Relaxed point defects in CeTaC2 (C2/m)

Each is one defect in a periodic cell, named by the atoms that it adds and removes. Nearby atoms may have rearranged, and its site needn't be the most stable one. Unless it was free, the lattice is the bulk crystal's, which may come from another functional.

One interstitial He atom (C8Ce4HeTa4), relaxed in r2SCAN with the lattice free:
17
Lattice="-5.9663 -1.7779 -0.0376 1.9484 -3.5369 -5.5475 -1.9573 -3.5442 5.5489" pbc="T T T"
C -3.912 -5.285 -5.57
Ta 0.054 -3.554 -4.72
C -4.88 -5.364 -2.817
He -1.413 -3.524 -2.572
Ce -0.555 -5.387 -1.81
Ce -0.487 -1.695 -1.792
C -2.596 -7.091 -1.324
C -2.996 -3.558 -1.127
Ta -3.907 -5.411 -0.859
C -5.943 -5.354 -0.061
Ta -1.962 -3.54 0.818
C -3.072 -5.342 1.266
C -3.09 -1.752 1.261
Ce -5.303 -7.091 1.777
Ce -5.203 -3.56 1.779
C -6.854 -5.286 2.731
Ta -5.827 -5.239 4.694
